Relaxed structures from a DFT study of Cl on O's site in amorphous In-Ga oxide (In:Ga = 2:1)

They can include metastable forms and reference structures, such as a clean host or a free molecule. Learned potentials proposed many of the starting structures, and made any amorphous part.

A periodic cell (ClGa24In48O107, charge +1), relaxed in r2SCAN:
180
Lattice="13.109 0 0 0 13.109 0 0 0 13.109" pbc="T T T"
In 4.264 1.062 0.014
O 6.314 0.846 0.112
O 8.497 8.489 0.069
In 7.854 6.494 0.207
In 3.717 10.484 0.327
O 1.7 9.784 0.368
O 1.139 4.95 0.491
O 8.889 12.624 0.547
In 0.246 11.239 0.599
O 4.276 3.115 0.7
O 7.115 4.332 0.771
O 0.82 1.914 0.926
O 8.625 2.187 0.937
Ga 10.354 9.165 0.879
O 11.39 7.572 0.976
O 3.635 12.494 1.045
O 10.855 4.725 1.084
In 7.069 9.772 1.167
In 12.797 3.728 1.425
In 0.601 7.221 1.352
O 11.764 10.309 1.644
In 2.754 4.526 1.732
O 4.865 9.482 1.742
In 9.051 3.988 1.811
In 4.772 7.313 1.805
In 7.391 0.471 1.902
Ga 5.737 3.71 1.881
O 2.666 6.825 1.937
O 9.094 10.174 1.9
O 6.432 11.664 1.985
O 8.889 6.11 2.143
In 10.29 11.957 2.067
O 11.144 0.702 2.196
O 0.942 12.327 2.243
O 4.635 5.12 2.388
Ga 10.862 6.423 2.436
O 6.773 7.829 2.376
O 12.73 5.785 2.544
Ga 2.703 12.697 2.627
In 0.062 1.083 2.672
O 0.721 8.564 2.95
O 6.257 2.247 2.972
O 1.534 3.622 3.112
O 3.257 1.254 3.233
O 12.026 2.922 3.282
O 10.355 8.296 3.306
Ga 7.607 6.612 3.433
O 8.761 0.094 3.479
In 5.409 10.819 3.596
O 9.196 3.282 3.688
O 6.668 5.015 3.748
In 12.363 9.785 3.683
O 3.317 11.282 3.686
Ga 9.315 9.829 3.796
In 2.251 7.499 3.873
In 10.322 1.612 3.956
O 10.706 11.083 4.085
O 10.768 5.781 4.227
O 7.591 10.473 4.226
O 4.296 7.111 4.256
In 12.591 4.665 4.387
Ga 4.876 5.325 4.443
In 4.888 1.318 4.529
Ga 2.173 2.497 4.511
O 0.854 0.994 4.575
In 7.464 3.295 4.673
O 3.862 3.854 4.842
O 0.496 11.199 4.826
O 5.78 12.579 4.902
O 7.85 7.189 5.141
Ga 2.251 10.72 5.097
O 1.147 6.26 5.156
In 10.28 7.455 5.306
In 7.93 12.436 5.288
O 2.371 8.889 5.463
O 5.212 9.69 5.499
O 11.438 0.827 5.571
O 12.04 8.729 5.59
O 0.951 3.559 5.741
O 9.386 9.338 5.706
Ga 13.088 12.789 5.714
O 8.738 1.446 5.91
O 3.27 1.694 5.937
O 6.068 2.412 5.934
In 7.327 9.32 6.004
O 11.41 3.907 6.122
O 5.381 5.763 6.28
In 4.462 7.857 6.338
O 8.028 4.458 6.377
In 0.671 8.006 6.513
Ga 1.413 5.108 6.626
In 10.961 10.431 6.592
O 2.911 11.518 6.621
In 12.575 2.358 6.74
Ga 7.188 6.15 6.675
O 9.483 11.968 6.836
In 4.269 3.347 6.947
In 5.035 11.445 6.902
Ga 10.08 0.574 7.008
O 7.089 11.246 6.989
O 0.75 0.764 7.215
O 9.595 6.82 7.151
O 12.269 11.89 7.166
In 9.96 4.711 7.26
O 6.535 7.967 7.356
In 2.783 0.389 7.549
In 7.557 2.409 7.519
O 2.925 4.862 7.607
O 0.239 6.233 7.551
O 4.886 0.207 7.847
O 0.694 9.56 7.81
O 3.126 7.7 7.937
O 11.233 1.345 8.255
O 10.738 9.343 8.374
O 8.525 0.745 8.497
O 5.82 3.188 8.517
In 2.516 10.052 8.6
O 4.538 10.239 8.598
O 8.974 3.467 8.707
O 7.261 5.936 8.657
O 3.267 2.13 8.79
Ga 10.265 7.59 8.751
In 8.036 11.815 8.8
Cl 0.22 3.504 8.908
Ga 3.068 6.152 8.942
In 12.884 13 8.921
O 10.653 5.625 9.101
Ga 7.059 7.924 9.16
O 2.01 12.157 9.187
Ga 6.104 4.746 9.467
In 12.753 5.824 9.507
In 12.58 9.594 9.484
O 7.455 9.847 9.488
In 5.095 1.104 9.707
In 9.794 1.876 9.878
O 4.518 5.552 10.006
O 8.802 7.647 9.963
O 11.872 7.7 10.001
O 1.658 6.187 10.138
O 12.156 11.476 10.125
Ga 2.165 2.225 10.242
In 8.902 5.252 10.241
O 6.35 12.466 10.156
O 0.681 1.188 10.358
O 5.746 8.092 10.441
O 1.411 9.589 10.403
In 5.499 10.33 10.46
O 9.184 11.536 10.779
Ga 2.435 12.304 10.986
O 11.072 0.722 11.073
O 7.028 4.693 11.079
O 3.356 0.879 11.194
O 5.467 2.501 11.272
O 9.606 3.519 11.336
In 8.687 9.468 11.261
Ga 10.907 11.945 11.346
O 8.405 1.229 11.394
O 2.25 3.652 11.356
O 3.889 11.26 11.498
O 12.318 5.312 11.568
Ga 4.711 7.142 11.663
In 4.25 4.073 11.785
Ga 1.583 5.488 11.883
Ga 1.855 8.744 11.923
In 11.435 7.289 12
In 7.475 12.539 11.99
O 9.621 6.037 12.136
O 3.671 8.589 12.145
O 10.728 9.424 12.109
In 7.394 2.831 12.237
O 6.84 10.494 12.242
In 13.067 1.073 12.301
Ga 10.919 4.33 12.322
O 1.166 12.419 12.269
O 3.447 5.855 12.424
O 0.707 7.362 12.39
O 11.678 2.652 12.894
In 10.124 1.165 13.034
O 11.616 12.379 13.035
O 5.837 6.891 13.104

A periodic cell (ClGa24In48O107, charge +1), relaxed in HSE06:
180
Lattice="13.109 0 0 0 13.109 0 0 0 13.109" pbc="T T T"
O 6.321 0.828 0.122
O 5.84 6.913 0.054
O 8.463 8.501 0.084
In 7.848 6.511 0.24
In 3.715 10.496 0.345
O 1.696 9.832 0.362
O 1.173 4.924 0.469
In 0.246 11.277 0.602
O 8.896 12.633 0.558
O 4.277 3.11 0.672
O 7.109 4.321 0.762
O 0.777 1.926 0.908
O 8.628 2.191 0.919
Ga 10.362 9.171 0.898
O 11.378 7.563 0.974
O 3.645 12.512 1.038
O 10.822 4.716 1.071
In 7.063 9.783 1.181
In 0.604 7.184 1.347
In 12.785 3.736 1.394
O 11.77 10.33 1.638
In 2.759 4.507 1.738
O 4.869 9.493 1.748
In 9.03 3.981 1.808
In 7.397 0.471 1.905
Ga 5.723 3.692 1.857
In 4.773 7.323 1.864
O 9.098 10.178 1.905
O 2.668 6.81 1.951
O 6.448 11.662 2.018
In 10.283 11.958 2.078
O 11.159 0.679 2.22
O 8.874 6.101 2.153
O 0.964 12.361 2.226
O 4.633 5.095 2.395
Ga 10.857 6.41 2.423
O 6.764 7.85 2.424
O 12.728 5.742 2.506
Ga 2.723 12.703 2.627
In 0.067 1.101 2.663
O 0.691 8.525 2.937
O 6.257 2.253 2.966
O 1.56 3.598 3.112
O 3.277 1.244 3.26
O 12.022 2.929 3.254
O 10.341 8.296 3.301
O 8.758 0.1 3.482
Ga 7.61 6.624 3.452
In 5.42 10.83 3.619
O 9.176 3.256 3.673
In 12.375 9.791 3.675
O 3.331 11.287 3.689
O 6.665 5.037 3.768
Ga 9.32 9.83 3.802
In 10.322 1.608 3.946
In 2.222 7.481 3.877
O 10.716 11.073 4.071
O 10.799 5.802 4.214
O 4.267 7.101 4.25
O 7.603 10.481 4.252
In 12.581 4.646 4.374
In 4.904 1.318 4.539
Ga 2.176 2.483 4.518
Ga 4.875 5.323 4.452
O 0.849 1.001 4.561
In 7.457 3.322 4.671
O 0.511 11.211 4.805
O 3.881 3.852 4.873
O 5.793 12.584 4.915
Ga 2.258 10.718 5.096
O 1.116 6.258 5.159
O 7.875 7.197 5.154
In 10.298 7.465 5.297
In 7.931 12.44 5.292
O 2.345 8.885 5.443
O 5.225 9.684 5.516
O 11.44 0.846 5.561
O 12.049 8.745 5.577
O 0.934 3.558 5.735
O 9.398 9.338 5.708
Ga 13.085 12.796 5.696
O 8.74 1.431 5.92
O 3.277 1.684 5.942
O 6.085 2.412 5.921
In 7.345 9.333 6.021
O 11.415 3.917 6.133
O 5.399 5.813 6.268
In 4.477 7.848 6.332
O 8.039 4.468 6.374
In 0.66 8.01 6.513
Ga 1.39 5.105 6.626
In 10.959 10.432 6.596
O 2.925 11.51 6.619
In 12.568 2.36 6.745
Ga 7.203 6.163 6.674
O 9.481 11.966 6.813
In 5.036 11.428 6.928
Ga 10.088 0.563 6.996
In 4.253 3.321 6.956
O 7.088 11.249 7.01
O 9.652 6.815 7.139
O 12.267 11.894 7.141
O 0.749 0.763 7.204
In 9.965 4.714 7.267
O 6.567 7.984 7.37
In 2.779 0.374 7.545
In 7.57 2.4 7.503
O 2.916 4.85 7.58
O 0.256 6.25 7.573
O 0.711 9.541 7.828
O 4.867 0.181 7.866
O 3.16 7.684 7.928
O 11.231 1.33 8.247
O 10.776 9.325 8.357
O 8.516 0.735 8.502
O 5.828 3.168 8.486
In 2.514 10.049 8.621
O 4.522 10.251 8.632
O 8.982 3.453 8.684
O 7.274 5.939 8.655
O 3.263 2.111 8.787
Ga 10.27 7.589 8.752
In 8.006 11.827 8.823
Cl 0.203 3.518 8.904
Ga 3.072 6.131 8.923
In 12.891 12.996 8.904
O 10.638 5.632 9.116
Ga 7.057 7.937 9.176
O 2.004 12.155 9.191
Ga 6.109 4.733 9.425
In 12.75 5.834 9.527
In 12.588 9.585 9.488
O 7.436 9.862 9.523
In 5.084 1.093 9.706
In 9.781 1.873 9.865
O 4.514 5.487 9.951
O 8.802 7.674 9.955
O 11.869 7.704 10.022
O 1.662 6.165 10.129
O 12.141 11.474 10.094
Ga 2.164 2.221 10.239
In 8.886 5.254 10.239
O 6.347 12.475 10.175
O 0.669 1.203 10.345
O 1.409 9.578 10.411
O 5.742 8.085 10.462
In 5.495 10.342 10.482
O 9.184 11.531 10.787
O 7.017 4.657 11.043
Ga 2.433 12.304 10.991
O 11.059 0.736 11.057
O 3.356 0.874 11.191
O 5.472 2.471 11.271
O 9.587 3.523 11.314
O 2.281 3.655 11.334
In 8.672 9.476 11.284
Ga 10.907 11.969 11.318
O 8.411 1.226 11.4
O 3.882 11.258 11.511
O 12.256 5.338 11.578
In 4.274 4.068 11.739
Ga 4.729 7.185 11.725
Ga 1.648 5.51 11.883
Ga 1.855 8.762 11.946
In 11.368 7.277 12.001
In 7.481 12.545 11.999
O 9.559 6.041 12.137
O 10.697 9.389 12.125
In 7.401 2.831 12.222
O 3.669 8.614 12.179
In 13.051 1.083 12.281
Ga 10.89 4.319 12.314
O 6.838 10.514 12.258
O 1.146 12.437 12.25
O 3.499 5.855 12.385
O 0.756 7.345 12.405
O 11.652 2.648 12.879
In 10.114 1.16 13.021
O 11.616 12.394 13.006
In 4.285 1.063 13.101

A periodic cell (ClGa24In48O107, charge -1), relaxed in r2SCAN:
180
Lattice="13.109 0 0 0 13.109 0 0 0 13.109" pbc="T T T"
O 11.652 12.301 0.002
O 6.195 0.91 0.114
O 1.576 9.384 0.227
In 0.228 10.961 0.437
In 4.1 1.003 0.481
O 8.877 12.715 0.472
O 3.592 12.076 0.633
O 4.289 3.128 0.833
O 7.028 4.353 0.812
O 0.791 4.764 0.802
Ga 10.226 9.273 0.753
O 8.578 2.272 0.922
O 11.156 7.685 0.884
O 0.902 1.616 0.973
In 6.962 9.754 1.021
O 10.941 4.678 1.144
O 4.823 9.361 1.241
In 4.671 7.264 1.483
In 0.657 7.613 1.562
O 11.756 10.226 1.641
In 12.768 3.341 1.714
In 2.623 4.713 1.804
O 9.031 10.231 1.817
In 7.386 0.515 1.877
In 9.058 4.087 1.855
O 8.77 6.19 1.901
O 6.402 11.654 1.931
Ga 5.699 3.871 2.018
In 10.315 12.038 1.991
O 1.083 11.884 2.141
O 2.646 6.985 2.164
O 6.569 7.878 2.336
Ga 2.909 12.098 2.329
Ga 10.723 6.577 2.406
O 11.448 0.615 2.482
O 4.511 5.232 2.579
In 0.416 0.639 2.706
O 3.616 0.689 2.677
O 12.591 6.399 2.802
O 6.152 2.301 2.995
O 1.645 3.416 3.063
O 0.993 8.967 3.105
Ga 7.58 6.705 3.298
O 10.083 8.207 3.324
O 8.814 0.101 3.371
O 9.056 3.074 3.581
O 11.995 3.192 3.635
O 6.673 5.041 3.578
In 5.551 10.844 3.627
O 3.416 10.889 3.604
Ga 9.33 9.833 3.749
In 12.492 10.071 3.686
In 10.434 1.653 3.999
O 10.354 5.646 4.034
O 10.672 11.128 4.014
In 2.457 7.835 4.077
O 7.655 10.522 4.233
In 4.798 1.273 4.367
In 12.429 5.133 4.501
O 0.971 1.07 4.599
Ga 4.849 5.543 4.55
Ga 1.9 2.738 4.734
In 7.409 3.412 4.654
O 4.345 7.295 4.797
O 0.573 11.476 4.8
O 5.843 12.656 4.808
O 7.779 7.189 5.049
O 3.383 4.48 5.15
Ga 2.275 10.841 5.127
O 1.287 6.473 5.185
In 8.013 12.49 5.234
In 10.187 7.366 5.322
O 12.053 8.945 5.434
O 5.308 9.867 5.519
O 11.497 0.907 5.662
O 9.4 9.318 5.724
O 3.319 1.959 5.76
O 0.783 3.818 5.837
O 2.417 9.108 5.779
Ga 0.031 12.974 5.83
O 8.818 1.366 5.883
O 6.076 2.374 5.855
In 7.351 9.322 6.015
O 5.737 5.262 6.186
O 8.266 4.353 6.344
O 11.809 6.266 6.269
O 3.034 12.029 6.263
Ga 1.972 5.194 6.376
In 0.34 7.853 6.545
In 11.02 10.431 6.567
Ga 7.362 6.08 6.707
In 4.374 8.368 6.7
In 5.061 11.702 6.782
In 12.325 2.658 6.878
In 4.548 3.556 6.872
O 7.114 11.379 6.917
O 9.572 11.936 6.901
Ga 10.132 0.559 7.037
In 10.296 4.657 7.084
O 9.206 6.737 7.189
O 12.375 11.888 7.18
O 0.701 1.01 7.256
O 6.483 7.911 7.312
In 2.756 0.613 7.496
In 7.663 2.496 7.463
O 4.843 0.383 7.82
O 3.168 4.874 7.79
O 1.053 6.301 7.878
O 0.674 9.403 7.882
O 10.819 9.146 8.247
O 4.467 10.253 8.261
O 8.532 0.795 8.449
O 11.252 1.25 8.359
O 5.923 3.157 8.541
O 3.385 7.852 8.46
O 9.097 3.483 8.716
Ga 10.148 7.504 8.666
In 8.105 11.866 8.714
O 7.111 5.841 8.752
In 2.467 9.936 8.84
O 3.198 2.13 8.946
In 12.911 12.973 8.945
O 10.757 5.701 8.986
Ga 2.761 6.222 8.99
Cl 0.239 3.52 9.076
Ga 7.083 7.786 9.086
O 1.973 12.153 9.117
O 7.485 9.885 9.279
In 12.836 5.887 9.473
In 12.497 9.562 9.504
In 5.071 1.253 9.71
Ga 6.074 4.599 9.755
In 9.801 1.816 9.858
O 8.783 7.659 9.947
In 5.554 10.434 10.138
O 12.026 11.45 10.095
O 6.27 12.547 10.066
In 9.071 5.064 10.172
O 11.884 7.677 10.174
O 4.497 5.559 10.316
Ga 2.127 2.167 10.412
O 5.878 8.245 10.391
O 0.664 1.092 10.477
O 1.661 6.339 10.524
O 1.25 9.443 10.506
O 9.058 11.641 10.693
Ga 2.454 12.362 10.929
O 3.696 10.944 11.011
O 10.969 0.597 11.142
O 5.437 2.904 11.084
O 7.277 4.763 11.217
In 8.556 9.527 11.151
O 8.22 1.358 11.332
O 9.884 3.38 11.333
O 3.402 0.874 11.37
Ga 4.833 7.113 11.353
Ga 10.81 11.762 11.443
O 2.096 3.599 11.512
O 12.431 5.118 11.532
Ga 1.69 8.153 11.684
O 3.509 8.214 11.914
In 7.38 12.602 11.917
In 4.05 4.121 12.025
O 9.712 5.912 12.057
In 11.478 7.068 12.081
O 10.54 9.842 12.071
O 6.77 10.568 12.098
Ga 1.247 5.25 12.177
O 1.148 12.203 12.179
In 12.989 0.837 12.396
In 7.175 2.845 12.37
Ga 11.095 4.172 12.433
O 0.492 7.13 12.656
In 9.941 1.304 12.837
O 5.752 6.661 12.883
In 3.552 10.14 12.95
O 3.079 5.639 12.975
In 7.827 6.377 13.026
O 8.366 8.458 13.013
O 11.717 2.473 13.087

A periodic cell (ClGa24In48O107, charge -1), relaxed in HSE06:
180
Lattice="13.109 0 0 0 13.109 0 0 0 13.109" pbc="T T T"
O 6.222 0.882 0.127
O 1.566 9.375 0.219
In 4.138 0.984 0.461
In 0.231 10.948 0.451
O 8.887 12.706 0.484
O 3.612 12.065 0.62
Ga 10.209 9.294 0.741
O 4.314 3.104 0.805
O 7.047 4.345 0.809
O 0.812 4.723 0.797
O 8.589 2.267 0.901
O 11.112 7.694 0.879
O 0.875 1.576 1.006
In 6.95 9.772 1.02
O 10.949 4.642 1.091
O 4.836 9.332 1.198
In 4.69 7.254 1.474
In 0.684 7.59 1.571
O 11.757 10.231 1.649
In 12.805 3.309 1.722
In 9.081 4.076 1.818
In 2.642 4.71 1.797
O 9.031 10.233 1.838
In 7.408 0.502 1.872
O 8.778 6.176 1.918
Ga 5.701 3.858 1.991
O 6.41 11.642 1.961
In 10.314 12.026 2.003
O 1.12 11.871 2.128
O 2.663 6.981 2.175
O 6.582 7.854 2.314
Ga 2.942 12.112 2.313
Ga 10.712 6.622 2.428
O 11.439 0.588 2.515
O 4.529 5.226 2.549
In 0.39 0.576 2.713
O 3.668 0.688 2.657
O 12.579 6.394 2.787
O 6.162 2.32 2.998
O 1.671 3.422 3.058
O 0.979 8.947 3.105
Ga 7.583 6.705 3.309
O 8.805 0.113 3.382
O 10.079 8.22 3.353
O 9.063 3.084 3.558
O 11.989 3.204 3.614
O 6.657 5.062 3.612
O 3.443 10.922 3.604
In 12.492 10.063 3.698
In 5.569 10.896 3.672
Ga 9.332 9.848 3.767
In 10.432 1.664 3.998
O 10.346 5.665 4.03
O 10.681 11.125 4.011
In 2.456 7.845 4.085
O 7.669 10.551 4.267
In 4.812 1.303 4.358
In 12.389 5.131 4.487
Ga 4.873 5.57 4.54
O 0.953 1.065 4.582
In 7.429 3.429 4.641
Ga 1.877 2.719 4.717
O 4.35 7.318 4.774
O 0.578 11.489 4.785
O 5.849 12.696 4.83
O 3.411 4.516 5.143
O 7.792 7.202 5.052
Ga 2.288 10.869 5.114
O 1.294 6.503 5.207
In 8.009 12.519 5.249
In 10.165 7.369 5.331
O 12.051 8.966 5.445
O 5.324 9.897 5.537
O 11.491 0.929 5.662
O 3.322 1.984 5.731
O 9.4 9.324 5.748
O 6.082 2.422 5.846
O 0.78 3.818 5.814
O 2.447 9.142 5.756
Ga 0.017 12.979 5.828
O 8.813 1.371 5.892
In 7.361 9.369 6.044
O 5.73 5.32 6.203
O 11.797 6.27 6.241
O 8.262 4.356 6.345
Ga 1.975 5.187 6.34
O 3.039 12.054 6.259
In 0.298 7.837 6.553
In 11.014 10.427 6.597
Ga 7.368 6.1 6.708
In 4.381 8.38 6.672
In 4.563 3.612 6.847
In 5.05 11.715 6.808
In 12.324 2.666 6.896
O 7.105 11.419 6.927
O 9.569 11.941 6.912
Ga 10.131 0.562 7.035
In 10.288 4.655 7.104
O 9.211 6.726 7.187
O 12.368 11.891 7.17
O 0.697 1.006 7.251
O 6.49 7.954 7.307
In 2.754 0.64 7.475
In 7.656 2.517 7.465
O 4.826 0.394 7.827
O 3.139 4.878 7.776
O 1.005 6.298 7.89
O 0.666 9.375 7.886
O 10.871 9.095 8.239
O 4.444 10.271 8.273
O 8.518 0.815 8.447
O 11.25 1.237 8.359
O 3.373 7.848 8.407
O 5.906 3.184 8.529
O 9.099 3.483 8.717
O 7.111 5.885 8.743
Ga 10.115 7.503 8.67
In 8.077 11.899 8.725
In 2.453 9.923 8.814
Ga 2.698 6.245 8.942
In 12.915 12.953 8.943
O 3.166 2.101 8.964
O 10.742 5.721 9.004
Cl 0.223 3.526 9.081
Ga 7.062 7.818 9.087
O 1.957 12.135 9.127
O 7.449 9.929 9.288
In 12.818 5.889 9.496
In 12.51 9.528 9.526
In 5.041 1.252 9.711
Ga 6.091 4.63 9.717
In 9.804 1.803 9.852
O 8.763 7.735 9.928
In 5.54 10.451 10.144
O 12.021 11.422 10.079
O 6.253 12.568 10.076
In 9.09 5.027 10.204
O 11.903 7.667 10.247
O 4.532 5.538 10.34
Ga 2.106 2.129 10.431
O 5.848 8.26 10.382
O 0.624 1.087 10.487
O 1.662 6.329 10.521
O 1.272 9.409 10.49
O 9.049 11.657 10.674
Ga 2.451 12.327 10.933
O 3.703 10.928 11.033
O 10.951 0.578 11.14
O 5.415 2.818 11.117
O 7.28 4.67 11.163
In 8.538 9.557 11.151
O 8.24 1.362 11.343
O 9.951 3.375 11.303
O 3.371 0.845 11.38
Ga 4.837 7.106 11.354
Ga 10.809 11.756 11.43
O 2.1 3.584 11.5
O 12.441 5.097 11.543
Ga 1.686 8.13 11.686
O 3.5 8.18 11.933
In 7.389 12.611 11.904
In 4.053 4.092 11.995
O 9.641 5.956 12.041
In 11.467 6.995 12.123
O 10.498 9.886 12.076
O 6.779 10.594 12.102
Ga 1.274 5.233 12.18
O 1.142 12.171 12.177
In 12.996 0.793 12.411
In 7.163 2.83 12.365
Ga 11.172 4.075 12.429
O 0.5 7.103 12.678
In 9.937 1.275 12.83
O 5.776 6.66 12.874
O 3.091 5.598 12.97
O 8.35 8.499 13.021
In 3.54 10.118 12.954
O 11.729 2.403 13.105
In 7.838 6.427 13.073
O 11.665 12.29 13.105
